Relaxed structures from a DFT study of the ligand transfer F* + Hhfac → hfac* + HF, which hands hfac to a top Al atom (originally bonded to 2 O and 2 F) on fluorinated α-Al2O3(0001), with 10.2 F per nm²

They can include metastable forms and reference structures, such as a clean host or a free molecule. Learned potentials proposed many of the starting structures, and made any amorphous part.

A slab (Al56C5F34H2O72), relaxed in r2SCAN+rVV10 with the first 42 atoms held:
169
Lattice="12.5758 0 0 -6.2879 10.891 0 0 0 27.5" pbc="T T F"
F 8.126 1.446 6.001
F 3.639 3.002 6.001
F -0.848 4.56 6
F 7.23 6.113 6.001
F 2.74 7.672 6
F -1.755 9.225 6
F 6.331 10.783 6
Al 0.031 0.167 7.603
Al 8.114 1.724 7.604
Al 3.624 3.28 7.603
Al -0.867 4.836 7.604
Al 7.217 6.391 7.604
Al 2.726 7.947 7.604
Al -1.766 9.503 7.603
F 8.436 0.029 8.319
F 3.944 1.584 8.319
F -0.547 3.14 8.318
F 7.538 4.697 8.318
F 3.046 6.253 8.318
F -1.445 7.808 8.318
F 6.639 9.364 8.318
O 11.106 0.622 8.385
O 1.325 1.072 8.357
O 6.614 2.178 8.385
O 9.409 2.628 8.357
O 2.123 3.734 8.385
O 4.918 4.184 8.357
O -2.368 5.29 8.385
O 0.427 5.74 8.357
O 5.716 6.846 8.385
O -4.065 7.295 8.357
O 1.225 8.402 8.385
O 4.02 8.852 8.357
O -3.267 9.957 8.384
O -0.472 10.407 8.357
Al 5.508 1.033 9.221
Al 1.017 2.589 9.221
Al 9.102 4.145 9.221
Al 4.61 5.701 9.221
Al 0.118 7.257 9.221
Al -4.372 8.813 9.221
Al 3.712 10.369 9.221
Al 2.665 0.471 9.543
Al 10.744 2.024 9.545
Al 6.257 3.581 9.542
Al 1.763 5.137 9.541
Al -2.728 6.692 9.544
Al 5.358 8.25 9.541
Al 0.866 9.807 9.543
O 4.29 0.106 10.466
O 6.815 0.522 10.487
O 9.607 0.898 10.471
O -0.202 1.665 10.471
O 2.32 2.085 10.485
O 5.121 2.455 10.459
O 7.883 3.222 10.466
O 10.408 3.634 10.487
O 0.624 4.012 10.469
O 3.385 4.785 10.456
O 5.917 5.199 10.479
O 8.712 5.567 10.469
O -1.1 6.33 10.472
O 1.421 6.749 10.493
O 4.219 7.128 10.466
O 6.986 7.891 10.468
O -3.066 8.307 10.49
O -0.269 8.676 10.467
O 2.492 9.444 10.47
O 5.018 9.861 10.488
O -4.76 10.236 10.469
Al 0.016 0.01 11.294
Al 8.093 1.567 11.308
Al 3.614 3.128 11.287
Al -0.888 4.672 11.295
Al 7.2 6.23 11.295
Al 2.708 7.792 11.296
Al -1.776 9.346 11.294
Al 5.379 1.031 11.827
Al 0.891 2.582 11.822
Al 8.954 4.136 11.827
Al 4.48 5.706 11.809
Al -0.012 7.251 11.821
Al -4.501 8.811 11.819
Al 3.574 10.368 11.822
O 11.154 0.511 12.629
O 3.859 1.697 12.618
O 6.673 2.063 12.617
O 9.186 2.482 12.65
O 2.163 3.629 12.634
O 4.684 4.068 12.609
O -2.323 5.173 12.626
O 2.968 6.372 12.648
O 5.764 6.746 12.623
O 1.272 8.291 12.638
O -3.218 9.851 12.64
O 8.356 0.134 12.665
O 1.107 0.926 12.659
O -0.621 3.244 12.666
O 7.445 4.803 12.657
O 0.206 5.588 12.664
O 8.291 7.154 12.65
O -1.525 7.915 12.65
O 3.796 8.712 12.653
O 6.565 9.473 12.655
O -0.694 10.259 12.65
Al 2.768 0.581 13.579
Al 10.795 2.118 13.575
Al 6.283 3.663 13.614
Al 1.847 5.241 13.561
Al -2.663 6.789 13.569
Al 5.422 8.346 13.575
Al 0.931 9.906 13.591
Al 12.464 0.001 13.882
Al 7.929 1.556 13.913
Al 3.509 3.123 13.879
Al -1.022 4.657 13.889
Al 7.065 6.223 13.882
Al 2.581 7.784 13.894
Al -1.909 9.35 13.889
F 5.067 2.672 14.639
O 2.387 1.978 14.714
O 10.45 3.523 14.741
O 5.96 5.112 14.741
O 1.468 6.635 14.742
O -3.011 8.198 14.74
O 5.067 9.753 14.732
O 6.854 0.398 14.764
F 9.529 1.01 14.806
O -0.435 1.509 14.768
O 7.668 3.084 14.762
O 3.156 4.637 14.756
F 8.634 5.684 14.805
O -1.334 6.172 14.752
F 4.142 7.231 14.81
O 6.764 7.744 14.759
F -0.34 8.76 14.788
O 2.275 9.289 14.78
F -4.846 10.344 14.841
O -2.196 10.86 14.782
F 0.52 4.092 14.904
Al 0.882 2.401 15.465
Al 8.947 3.989 15.51
Al 4.457 5.523 15.519
Al -0.046 7.081 15.487
Al -4.52 8.647 15.493
Al 3.567 10.215 15.505
Al 5.414 0.623 15.793
F 5.422 1.854 16.905
F 1.065 2.293 17.115
F 8.969 4.272 17.118
F 4.404 5.792 17.128
F -0.18 7.267 17.11
F -4.522 8.87 17.122
O -0.639 10.202 17.059
F 3.603 10.505 17.112
H 2.23 1.104 17.542
O 3.041 0.537 17.567
C -0.862 9.852 18.236
F 1.403 9.11 18.255
C -3.166 10.674 18.622
F 0.805 0.072 18.913
C 0.356 9.326 19.031
C -2.065 9.936 18.961
C -4.357 10.714 19.583
F 0.061 8.219 19.714
H -2.101 9.414 19.906
F 0.681 10.284 19.921
F -4.488 9.575 20.251
F 2.118 0.817 20.465

A slab (Al56C5F34H2O72), relaxed in r2SCAN+rVV10 with the first 42 atoms held:
169
Lattice="12.5758 0 0 -6.2879 10.891 0 0 0 27.5" pbc="T T F"
F 8.126 1.446 6.001
F 3.639 3.002 6.001
F -0.848 4.56 6
F 7.23 6.113 6.001
F 2.74 7.672 6
F -1.755 9.225 6
F 6.331 10.783 6
Al 0.031 0.167 7.603
Al 8.114 1.724 7.604
Al 3.624 3.28 7.603
Al -0.867 4.836 7.604
Al 7.217 6.391 7.604
Al 2.726 7.947 7.604
Al -1.766 9.503 7.603
F 8.436 0.029 8.319
F 3.944 1.584 8.319
F -0.547 3.14 8.318
F 7.538 4.697 8.318
F 3.046 6.253 8.318
F -1.445 7.808 8.318
F 6.639 9.364 8.318
O 11.106 0.622 8.385
O 1.325 1.072 8.357
O 6.614 2.178 8.385
O 9.409 2.628 8.357
O 2.123 3.734 8.385
O 4.918 4.184 8.357
O -2.368 5.29 8.385
O 0.427 5.74 8.357
O 5.716 6.846 8.385
O -4.065 7.295 8.357
O 1.225 8.402 8.385
O 4.02 8.852 8.357
O -3.267 9.957 8.384
O -0.472 10.407 8.357
Al 5.508 1.033 9.221
Al 1.017 2.589 9.221
Al 9.102 4.145 9.221
Al 4.61 5.701 9.221
Al 0.118 7.257 9.221
Al -4.372 8.813 9.221
Al 3.712 10.369 9.221
Al 2.664 0.471 9.543
Al 10.745 2.024 9.545
Al 6.254 3.581 9.543
Al 1.766 5.137 9.539
Al -2.728 6.692 9.544
Al 5.36 8.25 9.541
Al 0.865 9.807 9.542
O 4.288 0.106 10.467
O 6.815 0.52 10.485
O 9.606 0.899 10.473
O -0.204 1.665 10.47
O 2.32 2.084 10.485
O 5.117 2.454 10.461
O 7.884 3.225 10.468
O 10.406 3.638 10.491
O 0.628 4.012 10.466
O 3.387 4.784 10.455
O 5.92 5.198 10.481
O 8.714 5.568 10.474
O -1.102 6.331 10.471
O 1.421 6.75 10.488
O 4.223 7.128 10.465
O 6.988 7.888 10.472
O -3.067 8.304 10.492
O -0.271 8.677 10.467
O 2.493 9.446 10.469
O 5.018 9.861 10.488
O -4.76 10.234 10.468
Al 0.018 0.009 11.294
Al 8.089 1.568 11.302
Al 3.61 3.128 11.295
Al -0.881 4.674 11.291
Al 7.201 6.229 11.299
Al 2.71 7.79 11.29
Al -1.779 9.347 11.295
Al 5.37 1.031 11.827
Al 0.893 2.582 11.822
Al 8.961 4.138 11.828
Al 4.48 5.704 11.809
Al -0.009 7.254 11.816
Al -4.502 8.808 11.823
Al 3.574 10.368 11.821
O 11.15 0.512 12.632
O 3.853 1.693 12.631
O 6.673 2.06 12.604
O 2.171 3.625 12.628
O 4.687 4.065 12.608
O -2.326 5.181 12.646
O 2.969 6.369 12.638
O 5.768 6.742 12.624
O 1.273 8.296 12.629
O -3.22 9.847 12.638
O 8.353 0.132 12.67
O 1.103 0.926 12.654
O 9.189 2.482 12.657
O -0.624 3.251 12.652
O 7.455 4.802 12.669
O 0.202 5.597 12.651
O 8.296 7.146 12.664
O -1.521 7.916 12.652
O 3.799 8.713 12.653
O 6.562 9.473 12.654
O -0.698 10.26 12.65
Al 2.753 0.578 13.597
Al 10.811 2.124 13.569
Al 6.276 3.662 13.598
Al 1.846 5.231 13.561
Al -2.648 6.799 13.571
Al 5.426 8.346 13.577
Al 0.919 9.904 13.59
Al 12.466 0.009 13.884
Al 7.923 1.545 13.899
Al 3.503 3.111 13.899
Al -1.004 4.672 13.887
Al 7.066 6.221 13.892
Al 2.586 7.784 13.878
Al -1.917 9.348 13.892
F 5.084 2.662 14.633
O 2.367 1.981 14.732
O 7.652 3.069 14.747
O 10.465 3.533 14.742
O 5.961 5.105 14.744
O 1.485 6.635 14.715
O -3.015 8.189 14.743
O 5.069 9.757 14.737
O 6.834 0.409 14.764
F 9.518 1.008 14.833
O -0.43 1.519 14.761
F 0.548 4.123 14.814
O 3.166 4.637 14.754
O -1.318 6.182 14.78
F 4.147 7.237 14.797
O 6.768 7.744 14.759
F -0.338 8.765 14.783
O 2.267 9.288 14.775
F -4.842 10.348 14.816
O -2.212 10.847 14.784
F 8.622 5.653 14.901
Al 0.87 2.428 15.507
Al 8.945 3.952 15.471
Al 4.456 5.531 15.516
Al -0.004 7.091 15.486
Al -4.521 8.659 15.503
Al 3.564 10.206 15.493
Al 5.381 0.644 15.785
F 4.945 1.798 16.897
F 0.799 2.672 17.119
F 8.859 3.788 17.124
F 4.433 5.847 17.118
F 0.111 7.356 17.1
F -4.574 8.905 17.116
O -0.697 10.218 17.056
F 3.538 10.434 17.121
O 7.637 1.418 17.539
H 8.179 2.247 17.539
C -0.303 9.946 18.207
F -2.083 8.36 18.253
C 7.843 0.663 18.58
F 9.879 1.804 18.893
C 0.81 10.455 18.904
C -1.206 8.987 19.018
C 8.938 1.121 19.547
F -0.495 8.097 19.711
H 1.063 9.96 19.83
F -1.884 9.75 19.898
F 9.499 0.095 20.176
F 8.395 1.938 20.464

A slab (Al56C5F34H2O72), relaxed in r2SCAN+rVV10 with the first 42 atoms held:
169
Lattice="12.5758 0 0 -6.2879 10.891 0 0 0 27.5" pbc="T T F"
F 8.126 1.446 6.001
F 3.639 3.002 6.001
F -0.848 4.56 6
F 7.23 6.113 6.001
F 2.74 7.672 6
F -1.755 9.225 6
F 6.331 10.783 6
Al 0.031 0.167 7.603
Al 8.114 1.724 7.604
Al 3.624 3.28 7.603
Al -0.867 4.836 7.604
Al 7.217 6.391 7.604
Al 2.726 7.947 7.604
Al -1.766 9.503 7.603
F 8.436 0.029 8.319
F 3.944 1.584 8.319
F -0.547 3.14 8.318
F 7.538 4.697 8.318
F 3.046 6.253 8.318
F -1.445 7.808 8.318
F 6.639 9.364 8.318
O 11.106 0.622 8.385
O 1.325 1.072 8.357
O 6.614 2.178 8.385
O 9.409 2.628 8.357
O 2.123 3.734 8.385
O 4.918 4.184 8.357
O -2.368 5.29 8.385
O 0.427 5.74 8.357
O 5.716 6.846 8.385
O -4.065 7.295 8.357
O 1.225 8.402 8.385
O 4.02 8.852 8.357
O -3.267 9.957 8.384
O -0.472 10.407 8.357
Al 5.508 1.033 9.221
Al 1.017 2.589 9.221
Al 9.102 4.145 9.221
Al 4.61 5.701 9.221
Al 0.118 7.257 9.221
Al -4.372 8.813 9.221
Al 3.712 10.369 9.221
Al 2.665 0.471 9.54
Al 10.747 2.028 9.542
Al 6.258 3.584 9.543
Al 1.761 5.136 9.546
Al -2.727 6.693 9.544
Al 5.358 8.248 9.54
Al 0.865 9.804 9.543
O 4.291 0.11 10.469
O 6.813 0.526 10.49
O 9.611 0.899 10.466
O -0.203 1.667 10.47
O 2.323 2.082 10.488
O 5.12 2.455 10.468
O 7.883 3.218 10.467
O 10.408 3.633 10.49
O 0.623 4.011 10.474
O 3.39 4.776 10.469
O 5.915 5.195 10.486
O 8.713 5.566 10.464
O -1.1 6.334 10.47
O 1.423 6.747 10.488
O 4.22 7.123 10.467
O 6.98 7.896 10.456
O -3.064 8.311 10.481
O -0.27 8.679 10.471
O 2.492 9.443 10.468
O 5.015 9.862 10.488
O -4.76 10.24 10.466
Al 0.015 0.011 11.29
Al 8.103 1.566 11.289
Al 3.609 3.122 11.291
Al -0.892 4.68 11.312
Al 7.205 6.241 11.296
Al 2.709 7.785 11.291
Al -1.781 9.341 11.298
Al 5.377 1.031 11.817
Al 0.877 2.59 11.822
Al 8.969 4.144 11.829
Al 4.486 5.694 11.821
Al -0.025 7.247 11.829
Al -4.501 8.815 11.811
Al 3.583 10.363 11.816
O 8.358 0.133 12.648
O 11.151 0.515 12.63
O 6.66 2.069 12.636
O 2.166 3.626 12.632
O 7.452 4.802 12.633
O -2.307 5.173 12.621
O 5.767 6.735 12.628
O 8.283 7.176 12.613
O 1.272 8.288 12.631
O 6.561 9.48 12.64
O -3.216 9.857 12.63
O 1.101 0.935 12.651
O 3.867 1.694 12.653
O 9.183 2.48 12.653
O -0.63 3.246 12.676
O 4.696 4.038 12.652
O 0.204 5.593 12.66
O 2.97 6.359 12.651
O -1.533 7.914 12.664
O 3.799 8.706 12.65
O -0.692 10.265 12.655
Al 2.728 0.569 13.575
Al 10.804 2.126 13.59
Al 6.345 3.69 13.589
Al 1.824 5.237 13.575
Al -2.696 6.777 13.613
Al 5.439 8.34 13.561
Al 0.936 9.896 13.568
Al 12.465 0.004 13.878
Al 7.971 1.562 13.877
Al 3.478 3.124 13.879
Al -1.054 4.664 13.921
Al 7.101 6.224 13.897
Al 2.584 7.775 13.884
Al -1.913 9.337 13.89
F 8.68 5.772 14.64
O 6.879 0.407 14.734
O 2.376 1.978 14.731
O 5.967 5.089 14.729
O 1.478 6.64 14.737
O 5.079 9.745 14.722
F 9.539 0.982 14.797
O -0.431 1.507 14.772
F 5.035 2.572 14.812
O 7.66 3.05 14.793
O 10.419 3.516 14.773
F 0.535 4.109 14.843
O 3.168 4.632 14.764
O -1.313 6.191 14.775
F 4.143 7.234 14.812
O 6.761 7.748 14.754
O -3.018 8.224 14.75
F -0.342 8.793 14.814
O 2.273 9.288 14.765
F -4.834 10.353 14.793
O -2.212 10.861 14.772
Al 5.375 0.891 15.47
Al 0.871 2.415 15.501
Al 4.469 5.542 15.503
Al -0.022 7.096 15.51
Al -4.528 8.646 15.518
Al 3.581 10.189 15.478
Al 8.959 3.753 15.776
F 8.542 4.907 16.896
F 5.532 1.204 17.078
O 9.11 2.43 17.141
F 0.861 2.565 17.129
F 4.436 5.787 17.117
F -0.001 7.356 17.124
F -4.586 8.98 17.115
F 3.609 10.423 17.101
F -1.453 4.197 17.408
H 7.542 1.041 17.79
C 9.701 2.483 18.255
O 7.612 0.364 18.488
C -1.891 3.642 18.549
F -0.842 3.212 19.242
C 8.587 0.572 19.312
C 9.53 1.568 19.3
F -2.517 4.573 19.266
F 2.352 9.199 19.905
H 10.201 1.63 20.142
C 2.277 10.419 20.429
F 1.136 10.523 21.117
F 3.296 10.59 21.273

A slab (Al56C5F33HO72), relaxed in r2SCAN+rVV10 with the first 42 atoms held:
167
Lattice="12.5758 0 0 -6.2879 10.891 0 0 0 27.5" pbc="T T F"
F 8.126 1.446 6.001
F 3.639 3.002 6.001
F -0.848 4.56 6
F 7.23 6.113 6.001
F 2.74 7.672 6
F -1.755 9.225 6
F 6.331 10.783 6
Al 0.031 0.167 7.603
Al 8.114 1.724 7.604
Al 3.624 3.28 7.603
Al -0.867 4.836 7.604
Al 7.217 6.391 7.604
Al 2.726 7.947 7.604
Al -1.766 9.503 7.603
F 8.436 0.029 8.319
F 3.944 1.584 8.319
F -0.547 3.14 8.318
F 7.538 4.697 8.318
F 3.046 6.253 8.318
F -1.445 7.808 8.318
F 6.639 9.364 8.318
O 11.106 0.622 8.385
O 1.325 1.072 8.357
O 6.614 2.178 8.385
O 9.409 2.628 8.357
O 2.123 3.734 8.385
O 4.918 4.184 8.357
O -2.368 5.29 8.385
O 0.427 5.74 8.357
O 5.716 6.846 8.385
O -4.065 7.295 8.357
O 1.225 8.402 8.385
O 4.02 8.852 8.357
O -3.267 9.957 8.384
O -0.472 10.407 8.357
Al 5.508 1.033 9.221
Al 1.017 2.589 9.221
Al 9.102 4.145 9.221
Al 4.61 5.701 9.221
Al 0.118 7.257 9.221
Al -4.372 8.813 9.221
Al 3.712 10.369 9.221
Al 2.663 0.471 9.542
Al 10.745 2.025 9.544
Al 6.256 3.581 9.544
Al 1.765 5.137 9.541
Al -2.729 6.692 9.544
Al 5.359 8.25 9.541
Al 0.866 9.806 9.542
O 4.29 0.108 10.466
O 6.814 0.524 10.488
O 9.608 0.899 10.471
O -0.204 1.666 10.468
O 2.32 2.084 10.484
O 5.121 2.455 10.465
O 7.882 3.222 10.47
O 10.405 3.637 10.489
O 0.626 4.012 10.467
O 3.39 4.78 10.461
O 5.917 5.196 10.485
O 8.711 5.567 10.472
O -1.102 6.333 10.469
O 1.423 6.748 10.486
O 4.223 7.125 10.464
O 6.985 7.889 10.47
O -3.068 8.305 10.489
O -0.271 8.678 10.466
O 2.493 9.445 10.467
O 5.018 9.862 10.488
O -4.762 10.235 10.467
Al 0.016 0.011 11.294
Al 8.095 1.567 11.304
Al 3.61 3.123 11.294
Al -0.886 4.676 11.294
Al 7.2 6.231 11.301
Al 2.711 7.789 11.287
Al -1.78 9.346 11.293
Al 5.375 1.032 11.826
Al 0.887 2.588 11.819
Al 8.959 4.14 11.83
Al 4.483 5.697 11.814
Al -0.014 7.253 11.818
Al -4.504 8.809 11.82
Al 3.578 10.367 11.82
O 11.152 0.514 12.631
O 1.101 0.932 12.649
O 3.855 1.699 12.624
O 6.668 2.058 12.631
O 2.17 3.626 12.628
O 4.693 4.053 12.633
O -2.324 5.183 12.636
O 0.202 5.596 12.649
O 2.972 6.364 12.639
O 5.766 6.74 12.63
O 1.276 8.292 12.62
O 3.801 8.711 12.647
O -3.22 9.853 12.63
O 8.356 0.135 12.661
O 9.187 2.483 12.654
O -0.626 3.252 12.654
O 7.448 4.799 12.667
O 8.291 7.152 12.655
O -1.526 7.919 12.65
O 6.561 9.476 12.654
O -0.693 10.263 12.651
Al 2.74 0.585 13.571
Al 10.808 2.128 13.576
Al 6.291 3.658 13.619
Al 1.841 5.232 13.563
Al -2.66 6.798 13.58
Al 5.426 8.349 13.578
Al 0.934 9.895 13.577
Al 12.461 0.009 13.887
Al 7.949 1.552 13.905
Al 3.502 3.114 13.891
Al -1.014 4.676 13.89
Al 7.067 6.221 13.893
Al 2.586 7.78 13.874
Al -1.917 9.354 13.886
O 2.371 1.983 14.729
F 5.056 2.603 14.706
O 10.457 3.534 14.739
O 1.482 6.636 14.711
O -3.016 8.208 14.74
O 5.067 9.757 14.741
O -2.212 10.888 14.748
O 6.871 0.391 14.77
F 9.532 1.008 14.811
O -0.427 1.522 14.764
O 7.669 3.073 14.77
F 0.545 4.125 14.818
O 3.168 4.633 14.757
O 5.961 5.098 14.755
F 8.637 5.683 14.82
O -1.317 6.192 14.771
F 4.152 7.241 14.788
O 6.769 7.745 14.764
F -0.336 8.775 14.777
O 2.275 9.285 14.761
F -4.838 10.355 14.803
Al 0.87 2.433 15.5
Al 8.954 3.986 15.509
Al 4.451 5.548 15.51
Al -0.007 7.096 15.495
Al -4.521 8.666 15.505
Al 3.559 10.205 15.505
Al 5.41 0.639 15.716
O 5.695 1.889 16.988
O -1.077 10.198 16.989
F 0.894 2.652 17.119
F 8.937 4.221 17.125
F 4.374 5.878 17.106
F 0.105 7.338 17.104
F -4.549 8.978 17.109
F 3.493 10.477 17.115
C -1.118 10.314 18.25
C 5.749 1.745 18.258
F 6.087 4.085 18.312
F -2.132 8.168 18.307
C 5.458 0.589 18.954
C 6.226 2.982 19.031
C -1.51 9.062 19.056
F 7.518 2.819 19.338
F -0.415 8.517 19.595
H 5.451 0.591 20.033
F -2.326 9.423 20.059
F 5.539 3.117 20.172
